Relaxed surfaces of Mg2SnGeSb4 (I-4)

Miller indices refer to the conventional cell with roughly a = 6.5 Å, c = 12.6 Å. A slab's termination, or an adsorbate's site, needn't be the most stable one. Unless it was free, the lattice is the bulk crystal's, which may come from another functional.

A (110) slab (3 Ge, 6 Mg, 12 Sb and 3 Sn atoms), relaxed in r2SCAN with the first 8 atoms held:
24
Lattice="7.7769 0 0 -2.3566 7.4112 0 0 0 25.9167" pbc="T T F"
Mg 3.888 0 11.762
Sb 4.091 2.83 11.751
Ge -1.178 3.706 11.762
Sb -1.104 6.361 11.774
Sb 0.032 2.807 13.95
Mg 0 0 14.058
Sn 2.71 3.706 14.058
Sb 2.755 6.53 14.166
Sb 3.769 2.715 6.765
Sb -1.13 6.733 7.032
Ge 3.554 0.38 7.724
Mg 6.17 3.943 7.674
Mg 2.786 3.538 9.321
Sb 2.702 6.404 9.345
Sn 5.362 7.39 9.468
Sb 0.069 2.805 9.607
Sb 3.978 2.641 16.349
Sb -0.98 6.436 16.365
Ge 1.508 7.392 16.358
Mg -1.107 3.559 16.472
Sn 7.49 0.408 18.131
Mg 2.269 3.903 18.16
Sb 2.591 6.701 18.673
Sb -0.164 2.921 19.111

A (100) slab (4 Ge, 8 Mg, 16 Sb and 4 Sn atoms), relaxed in r2SCAN:
32
Lattice="6.4925 0 0 0 12.5545 0 0 0 27.1681" pbc="T T F"
Sb 4.591 3.769 7.108
Sb 2.326 1.954 7.25
Sn 3.801 12.391 8.648
Ge 0.092 2.911 8.798
Mg 3.616 5.716 8.886
Mg 5.841 10.388 9.327
Sb 1.42 4.741 10.224
Sb 4.692 7.965 10.285
Sb 1.819 11.196 10.366
Sb 5.132 1.507 10.516
Mg 3.271 3.181 11.817
Ge 3.129 9.461 11.889
Sn 6.412 6.38 11.959
Mg 0.159 12.516 12.206
Sb 1.588 8.035 13.481
Sb 4.791 10.866 13.516
Sb 1.658 1.758 13.687
Sb 4.948 4.589 13.652
Mg 3.087 6.239 14.962
Sn 3.327 0.103 15.209
Ge 0.117 3.184 15.279
Mg 6.468 9.458 15.351
Sb 4.607 7.784 16.652
Sb 1.428 4.919 16.802
Sb 5.047 1.687 16.883
Sb 1.827 11.018 16.944
Mg 3.898 4.111 17.841
Mg 6.123 11.993 18.282
Ge 3.154 9.188 18.37
Sn 5.937 6.114 18.52
Sb 0.92 8.231 19.918
Sb 5.148 10.046 20.06

A (110) slab (6 Ge, 12 Mg, 24 Sb and 6 Sn atoms), relaxed in r2SCAN with the first 24 atoms held:
48
Lattice="7.7769 0 0 -3.0636 14.8225 0 0 0 28.0927" pbc="T T F"
Sb 5.022 6.53 11.751
Sb -0.399 13.942 11.751
Mg 0 0 11.859
Sn 5.067 3.706 11.859
Mg 2.357 7.411 11.859
Sn -0.353 11.117 11.859
Sb -0.032 2.807 11.967
Sb 2.325 10.218 11.967
Sb 1.104 6.361 14.143
Sb 3.461 13.772 14.143
Mg 3.888 0 14.155
Sb 3.686 2.83 14.166
Ge 1.178 3.706 14.155
Mg -1.532 7.411 14.155
Sb -1.734 10.241 14.166
Ge 3.535 11.117 14.155
Sb -0.045 2.825 16.342
Sb 2.312 10.236 16.342
Sn 0 0 16.45
Mg 5.067 3.706 16.45
Sn 2.357 7.411 16.45
Mg -0.353 11.117 16.45
Sb 5.035 6.512 16.558
Sb -0.385 13.923 16.558
Sb 2.526 10.36 6.85
Sb 5.245 6.781 7.22
Sb -0.395 14.252 7.271
Sn 2.62 7.801 7.742
Mg 0.083 11.446 7.74
Mg 5.686 4.154 8.12
Sn 0.426 0.872 8.285
Sb 3.913 2.576 9.517
Mg 1.216 3.458 9.541
Sb 0.972 6.343 9.502
Sb -1.58 10.087 9.54
Mg 3.498 10.987 9.479
Sb 3.404 13.863 9.468
Ge 0.893 14.722 9.538
Ge -1.48 7.43 9.576
Ge 4.23 0.41 18.201
Mg 1.724 3.946 18.248
Mg 4.048 11.345 18.273
Ge -1.142 7.828 18.617
Sb 3.471 14.118 18.873
Sb 1.349 6.711 18.986
Sb -1.217 10.38 19.022
Sb 4.173 2.828 19.083
Sb 4.706 6.191 19.35

A (101) slab (6 Ge, 12 Mg, 24 Sb and 6 Sn atoms), relaxed in r2SCAN with the first 24 atoms held:
48
Lattice="7.7769 0 0 -2.3566 11.7996 0 0 0 31.6209" pbc="T T F"
Sb -0.045 1.714 11.556
Sb 2.665 7.614 11.556
Mg 5.067 1.245 12.31
Mg 0 7.145 12.31
Sb 3.814 3.682 12.927
Sb -1.253 9.582 12.927
Mg 1.178 3.031 13.751
Mg 3.888 8.931 13.751
Sb -0.032 5.466 14.561
Sb 2.678 11.366 14.561
Sn 5.067 4.817 15.193
Sn 0 10.717 15.193
Sb 0.976 1.262 15.961
Sb 3.686 7.162 15.961
Ge 6.245 0.704 16.635
Ge 1.178 6.603 16.635
Sb 5.022 2.959 17.323
Sb -0.045 8.859 17.323
Mg 2.357 2.49 18.077
Mg 5.067 8.39 18.077
Sb 1.104 4.927 18.694
Sb 3.814 10.827 18.694
Mg 6.245 4.276 19.518
Mg 1.178 10.176 19.518
Sb 1.88 7.177 7.419
Mg -0.714 7.835 8.553
Sb 5.511 10.25 8.568
Mg 4.44 2.408 8.735
Sb 2.317 4.558 8.706
Sn -0.431 3.301 9.204
Sn 2.915 9.205 9.269
Sb 1.402 11.691 10.053
Sb 6.32 5.753 10.27
Ge -1.197 11.249 10.804
Ge 3.774 5.373 10.888
Sb 5.015 6.694 20.175
Sb 2.469 0.898 20.413
Sn 2.365 6.119 20.864
Sn 7.561 0.145 20.97
Sb 6.106 2.494 21.749
Sb 0.857 8.311 21.895
Ge 5.995 7.693 22.379
Ge 3.644 1.746 22.762
Sb 2.659 4.364 23.089
Sb 5.246 10.123 23.223
Mg -0.47 4.485 23.346
Mg 3.151 8.326 23.518
Sb 4.826 6.007 24.318

A (102) slab (5 Ge, 10 Mg, 20 Sb and 5 Sn atoms), relaxed in r2SCAN with the first 8 atoms held:
40
Lattice="6.4925 0 0 0 18.0617 0 0 0 23.541" pbc="T T F"
Sb 4.801 6.486 11.673
Mg 0 4.211 11.776
Mg 0 8.726 11.776
Sb 4.954 11.076 11.773
Ge 0 13.242 11.776
Sb 4.938 15.396 11.79
Sn 0 17.757 11.776
Sb 4.785 1.947 11.868
Sb 4.486 11.131 6.891
Sb 4.718 15.854 6.933
Sb 4.95 1.941 6.996
Sb 4.561 6.495 7.215
Mg 5.994 8.935 7.706
Mg 5.914 13.373 7.715
Sn 6.147 4.286 7.923
Ge 6.042 17.789 7.855
Mg 3.355 1.962 9.417
Sn 3.316 11.074 9.413
Mg 3.329 15.51 9.44
Sb 1.614 17.811 9.448
Ge 3.23 6.607 9.515
Sb 1.673 8.743 9.52
Sb 1.834 4.337 9.603
Sb 1.544 13.299 9.582
Sb 1.61 13.25 13.904
Sb 1.66 3.985 14.044
Sn 3.247 6.306 14.05
Ge 3.293 1.867 14.117
Sb 1.685 8.682 14.052
Mg 3.315 11.009 14.09
Sb 1.713 17.779 14.07
Mg 3.392 15.482 14.179
Ge 6.137 8.626 15.601
Sn 6.019 13.171 15.758
Mg 5.95 17.688 15.818
Mg 6.009 3.975 15.853
Sb 4.815 6.525 16.415
Sb 4.362 1.83 16.498
Sb 4.893 10.702 16.532
Sb 4.671 15.296 16.741

A (213) slab (5 Ge, 10 Mg, 20 Sb and 5 Sn atoms), relaxed in r2SCAN with the first 15 atoms held:
40
Lattice="7.7769 0 0 2.7101 14.2625 0 0 0 26.0722" pbc="T T F"
Sb 3.686 10.359 10.913
Sn 5.067 7.904 11.159
Sb 7.732 12.461 11.473
Ge 8.955 10.12 11.755
Sb 1.104 0.553 11.931
Mg 5.067 12.337 12.352
Sb 5.035 2.846 12.705
Mg 6.245 0.291 12.948
Sb 0.976 4.963 13.298
Sn 2.357 2.508 13.545
Sb 5.022 7.065 13.859
Ge 6.245 4.724 14.141
Sb 8.881 9.419 14.317
Mg 2.357 6.941 14.737
Sb 5.035 11.712 15.09
Sb 6.436 12.201 6.957
Sb 7.638 0.378 7.913
Mg 4.126 12.34 8.59
Sb 3.735 2.051 8.845
Sb 4.48 6.475 8.851
Sn 7.765 13.827 8.853
Mg 6.954 10.622 9.042
Ge 1.246 1.845 9.705
Mg 1.908 6.331 9.688
Mg 5.118 4.142 10.189
Sb 7.752 8.323 10.29
Sb 8.044 4.253 10.468
Mg 6.258 9.18 15.378
Sb 8.558 13.837 15.672
Sn 2.311 11.458 15.844
Sb 2.393 1.522 16.261
Mg 7.449 1.636 16.597
Sb 6.316 4.248 16.775
Ge 6.19 13.366 16.936
Mg 3.596 3.85 17.012
Ge 3.634 8.622 17.537
Sb 2.451 6.293 17.589
Sn 7.498 6.562 17.925
Sb 6.876 9.229 18.26
Sb 9.568 10.264 18.45

A (123) slab (5 Ge, 10 Mg, 20 Sb and 5 Sn atoms), relaxed in r2SCAN with the first 15 atoms held:
40
Lattice="7.7769 0 0 -2.7101 14.2625 0 0 0 25.8775" pbc="T T F"
Mg 2.357 1.926 10.738
Sb 3.737 4.359 10.99
Mg 3.535 13.971 11.335
Sb -0.308 2.259 11.561
Sn -0.353 11.755 11.931
Sb 0.899 14.255 12.346
Ge 3.535 9.538 12.528
Sb 4.745 11.884 12.827
Mg -0.353 7.322 13.124
Sb 1.027 9.755 13.376
Mg 3.535 5.105 13.72
Sb 4.758 7.655 13.946
Sn -0.353 2.888 14.317
Sb 0.899 5.389 14.732
Ge 3.535 0.672 14.913
Sb 6.82 3.243 7.703
Sb 1.564 1.788 7.872
Ge -1.774 13.565 8.219
Sb 3.466 13.288 8.491
Sn 4.798 1.499 8.685
Sn 2.448 6.101 9.045
Mg 2.242 10.917 9.064
Sb -0.488 11.38 9.091
Mg -1.566 8.729 9.542
Sb 3.489 8.673 9.976
Ge 6.32 4.236 10.205
Sb -0.084 6.514 10.43
Sb 4.739 3.113 15.34
Sb -2.074 11.291 15.595
Mg 0.847 11.083 15.849
Sb 1.066 1.046 15.871
Mg 4.101 13.405 16.273
Sn 4.642 8.765 16.483
Mg 1.862 3.451 16.942
Sb 1.496 13.522 17.006
Ge 0.88 6.559 17.219
Sb 1.97 8.955 17.398
Mg 4.506 5.07 17.676
Sb 6.275 7.184 18.249
Sb 2.053 5.077 19.079

A (123) slab (5 Ge, 10 Mg, 20 Sb and 5 Sn atoms), relaxed in r2SCAN with the first 15 atoms held:
40
Lattice="7.7769 0 0 -2.7101 14.2625 0 0 0 25.8775" pbc="T T F"
Mg 2.357 1.926 10.738
Sb 3.737 4.359 10.99
Mg 3.535 13.971 11.335
Sb -0.308 2.259 11.561
Sn -0.353 11.755 11.931
Sb 0.899 14.255 12.346
Ge 3.535 9.538 12.528
Sb 4.745 11.884 12.827
Mg -0.353 7.322 13.124
Sb 1.027 9.755 13.376
Mg 3.535 5.105 13.72
Sb 4.758 7.655 13.946
Sn -0.353 2.888 14.317
Sb 0.899 5.389 14.732
Ge 3.535 0.672 14.913
Sb 6.834 3.224 7.727
Sb 1.597 1.761 7.845
Ge -1.758 13.559 8.27
Sb 3.485 13.27 8.489
Sn 4.834 1.488 8.771
Sn 2.453 6.099 9.047
Mg 2.268 10.902 9.061
Sb -0.464 11.365 9.096
Mg -1.556 8.726 9.544
Sb 3.502 8.661 9.982
Ge 6.329 4.249 10.206
Sb -0.073 6.523 10.438
Sb 4.741 3.109 15.338
Sb -2.061 11.297 15.593
Sb 1.076 1.07 15.898
Mg 0.869 11.064 15.857
Mg 4.116 13.414 16.276
Sn 4.65 8.771 16.483
Mg 1.894 3.494 16.912
Sb 1.506 13.519 17.003
Ge 0.888 6.58 17.212
Sb 1.997 8.965 17.456
Mg 4.54 5.075 17.664
Sb 6.288 7.201 18.254
Sb 2.084 5.112 19.069

A (103) slab (6 Ge, 12 Mg, 24 Sb and 6 Sn atoms), relaxed in r2SCAN with the first 18 atoms held:
48
Lattice="6.4925 0 0 0 23.173 0 0 0 24.8724" pbc="T T F"
Sb 1.692 1.754 10.677
Sb 4.938 13.341 10.677
Sn 3.246 4.073 11.123
Sn 0 15.66 11.123
Sb 1.539 6.264 11.652
Sb 4.785 17.85 11.652
Mg 3.246 8.502 12.003
Mg 0 20.089 12.003
Sb 1.555 10.754 12.345
Sb 4.801 22.341 12.345
Mg 0 1.345 12.882
Mg 3.246 12.931 12.882
Sb 4.954 3.65 13.337
Sb 1.708 15.237 13.337
Ge 0 5.773 13.761
Ge 3.246 17.36 13.761
Sb 4.938 7.883 14.195
Sb 1.692 19.47 14.195
Sb 2.477 6.478 7.427
Sb 4.547 0.016 8
Sb 1.42 11.406 7.952
Sn 3.004 9.07 8.374
Sb 1.167 16.067 8.59
Sb 4.511 4.851 8.695
Sn 5.615 20.621 8.657
Mg 5.976 2.206 8.902
Mg 2.747 13.774 8.937
Mg 0.167 6.597 9.245
Mg 2.859 17.988 9.632
Sb 1.707 20.607 9.692
Sb 5.236 8.96 9.981
Ge 0.038 11.258 10.232
Ge 3.189 22.776 10.217
Sn 6.473 10.221 14.687
Sn 3.341 21.71 14.669
Sb 1.94 0.957 14.951
Mg 6.085 15.136 15.184
Sb 4.898 12.511 15.252
Mg 3.398 3.309 15.614
Mg 2.779 7.516 16.002
Ge 2.447 12.289 16.044
Mg 6.008 19.291 15.96
Sb 1.178 5.022 16.059
Sb 4.327 17.045 16.157
Ge 6.351 0.857 16.422
Sb 1.686 9.897 16.89
Sb 4.99 21.813 17.002
Sb 5.77 3.238 17.364

A (112) slab (3 Ge, 6 Mg, 12 Sb and 3 Sn atoms), relaxed in r2SCAN with the first 8 atoms held:
24
Lattice="7.7769 0 0 0 9.1818 0 0 0 22.7815" pbc="T T F"
Sb 1.104 2.284 10.866
Sb 5.035 4.699 11.017
Sb 0.976 6.898 11.04
Sb 5.022 9.074 11.035
Mg 2.357 0 11.916
Mg 6.245 2.295 11.916
Sn 2.357 4.591 11.916
Ge 6.245 6.886 11.916
Sb 3.996 0.943 6.68
Sb 0.191 8.204 6.987
Ge 1.607 1.037 7.709
Mg 5.388 3.045 7.956
Sb 0.411 3.297 8.272
Sb 4.34 5.634 8.319
Sn 5.431 8.303 8.342
Mg 1.498 6.054 8.417
Sb 2.109 0.375 14.636
Sb 5.791 2.261 14.644
Sb 6.17 7.009 14.565
Sb 2.327 4.488 14.75
Mg 3.393 7.096 14.891
Mg 7.331 4.512 14.973
Sn 7.294 0.133 15.886
Ge 3.441 2.333 15.97

A (114) slab (4 Ge, 8 Mg, 16 Sb and 4 Sn atoms), relaxed in r2SCAN with the first 16 atoms held:
32
Lattice="9.1818 0 0 4.5909 11.1225 0 0 0 23.558" pbc="T T F"
Sb 6.898 6.254 9.751
Ge 2.295 3.419 9.863
Mg 6.886 3.419 9.863
Sb 11.466 6.076 9.873
Sn 4.591 7.085 11.159
Mg 9.182 7.085 11.159
Sb 4.483 9.91 11.203
Sb 9.29 9.892 11.216
Sb 2.307 2.464 12.342
Sb 6.875 2.286 12.464
Mg 6.886 10.752 12.454
Ge 11.477 10.752 12.454
Mg 4.591 3.296 13.75
Sn 9.182 3.296 13.75
Sb 4.699 6.102 13.807
Sb 9.074 6.12 13.794
Sb 11.43 10.48 6.872
Sb 6.922 10.236 7.4
Mg 12.308 8.098 8.035
Ge 5.861 8.049 8.091
Sb 9.377 2.969 8.289
Sb 4.438 2.79 8.402
Mg 8.983 0.12 8.611
Sn 9.373 11.104 8.649
Mg 11.465 7.221 14.602
Sb 6.622 9.346 14.98
Sb 11.351 10 15.048
Ge 6.889 6.676 15.326
Sn 8.745 10.962 15.65
Mg 0.052 0.029 15.816
Sb 3.617 2.434 16.382
Sb 9.954 2.615 16.456

A (114) slab (4 Ge, 8 Mg, 16 Sb and 4 Sn atoms), relaxed in r2SCAN with the first 16 atoms held:
32
Lattice="9.1818 0 0 4.5909 11.1225 0 0 0 23.558" pbc="T T F"
Sb 6.898 6.254 9.751
Ge 2.295 3.419 9.863
Mg 6.886 3.419 9.863
Sb 11.466 6.076 9.873
Sn 4.591 7.085 11.159
Mg 9.182 7.085 11.159
Sb 4.483 9.91 11.203
Sb 9.29 9.892 11.216
Sb 2.307 2.464 12.342
Sb 6.875 2.286 12.464
Mg 6.886 10.752 12.454
Ge 11.477 10.752 12.454
Mg 4.591 3.296 13.75
Sn 9.182 3.296 13.75
Sb 4.699 6.102 13.807
Sb 9.074 6.12 13.794
Sb 11.451 10.435 6.862
Sb 6.959 10.163 7.329
Mg 12.309 8.041 7.989
Ge 5.868 8.012 8.06
Sb 4.445 2.752 8.43
Sb 9.338 2.884 8.405
Mg 9.055 0.035 8.551
Sn 9.381 11.062 8.625
Mg 11.467 7.22 14.599
Sb 6.624 9.346 14.979
Sb 11.353 9.999 15.049
Ge 6.89 6.681 15.315
Sn 8.747 10.962 15.656
Mg 0.054 0.03 15.815
Sb 3.624 2.434 16.384
Sb 9.961 2.615 16.455

A (211) slab (4 Ge, 8 Mg, 16 Sb and 4 Sn atoms), relaxed in r2SCAN with the first 12 atoms held:
32
Lattice="7.7769 0 0 -0.3535 12.0275 0 0 0 25.2729" pbc="T T F"
Mg 6.245 5.974 10.696
Sb 3.609 6.949 11.086
Mg 5.067 1.673 11.403
Sb 2.402 2.528 11.64
Ge 3.535 9.399 12.111
Sb 1.027 10.204 12.455
Sn 2.357 5.098 12.818
Sb 7.455 5.887 13.261
Mg 1.178 0.797 13.525
Sb 6.32 1.772 13.915
Mg 7.423 8.523 14.232
Sb 4.758 9.378 14.468
Sb 2.439 4.148 7.449
Sn 5.253 4.636 7.367
Sb 0.849 0.241 8.056
Sb 7.129 7.66 8.557
Mg 3.039 11.581 8.668
Mg 1.79 6.455 8.925
Ge 1.175 2.655 9.267
Sb 6.378 3.315 9.591
Sn -0.236 10.106 9.866
Sb 4.914 11.027 10.548
Ge 6.248 4.132 15.061
Sb 3.689 5.132 15.357
Sn 4.827 11.962 15.621
Mg 2.88 7.875 15.879
Sb 2.577 0.83 16.052
Mg 1.847 3.435 16.619
Ge 0.562 11.174 17.004
Sb 0.435 8.643 17.061
Sb 7.004 3.482 17.601
Sb 6.681 0.603 17.98

A (121) slab (4 Ge, 8 Mg, 16 Sb and 4 Sn atoms), relaxed in r2SCAN with the first 12 atoms held:
32
Lattice="7.7769 0 0 0.3535 12.0275 0 0 0 25.1714" pbc="T T F"
Sb 6.524 1.843 10.528
Mg 3.888 0.876 10.939
Sb 5.375 5.95 11.21
Mg 2.71 5.177 11.646
Sb 4.04 10.292 12.03
Ge 1.532 9.479 12.354
Sb 2.678 2.625 12.818
Sn 7.777 1.752 13.061
Sb 1.457 7.02 13.357
Mg 6.599 6.054 13.768
Sb 8.085 11.128 14.039
Mg 5.42 10.355 14.475
Sb 5.202 4.924 7.221
Sb 4.636 7.76 7.442
Sb 3.115 0.681 8.112
Sn 2.965 3.379 8.1
Mg 2.065 7.725 8.575
Sb 1.184 5.161 9.189
Mg 0.636 0.228 9.271
Ge 6.489 4.33 9.533
Sb 0.371 9.535 9.932
Sn 5.422 8.519 10.124
Sb 6.265 3.418 14.766
Ge 3.8 2.458 15.264
Sb 5.418 7.723 15.65
Sn 2.669 7.005 15.945
Mg 2.114 10.851 16.251
Sb 4.169 0.164 16.506
Mg 0.505 3.589 16.57
Sb 3.06 4.338 17.073
Ge 6.425 9.025 17.687
Sb 1.255 8.646 17.804

A (132) slab (6 Ge, 12 Mg, 24 Sb and 6 Sn atoms), relaxed in r2SCAN with the first 16 atoms held:
48
Lattice="7.7769 0 0 3.0636 17.4359 0 0 0 24.6396" pbc="T T F"
Sb 1.457 7.663 11.063
Sb 8.085 11.827 11.07
Sb 2.678 3.239 11.244
Sb 6.75 16.245 11.174
Sn 7.777 2.418 11.625
Mg 6.599 6.777 11.625
Mg 5.42 11.136 11.625
Ge 4.242 15.495 11.625
Sb 4.167 13.231 13.014
Sb 10.795 17.395 13.021
Sb 6.396 4.377 13.125
Sb 5.388 8.807 13.195
Ge 3.888 3.626 13.577
Sn 2.71 7.985 13.577
Mg 9.309 12.344 13.577
Mg 8.13 16.703 13.577
Sb 6.838 14.561 7.06
Sb 6.308 17.394 7.069
Sb 8.828 6.139 7.193
Sn 5.232 8.597 7.406
Sb 8.159 8.935 7.371
Mg 0.73 0.238 8.161
Mg 4.585 13.281 8.232
Ge 6.967 4.909 8.487
Sb 6.667 2.292 8.993
Sb 4.125 10.653 9.175
Sb 5.075 6.419 9.269
Sb 2.893 15.237 9.341
Mg 3.959 1.177 9.533
Mg 2.481 5.524 9.612
Ge 9.353 9.907 9.632
Sn 8.005 14.26 9.609
Sb 3.643 1.339 14.896
Sb 2.47 5.445 14.946
Sb 9.024 9.927 15.029
Sb 7.983 14.328 15.121
Mg 1.03 0.501 15.627
Ge 6.531 9.123 15.608
Sn 5.241 13.591 15.608
Mg 7.531 4.804 15.736
Mg 4.536 6.186 16.532
Ge 9.4 15.87 16.623
Sn 5.73 1.064 16.706
Mg 3.235 10.376 16.805
Sb 5.791 11.211 17.169
Sb 6.872 7.158 17.348
Sb 4.106 15.584 17.293
Sb 7.855 2.528 17.437
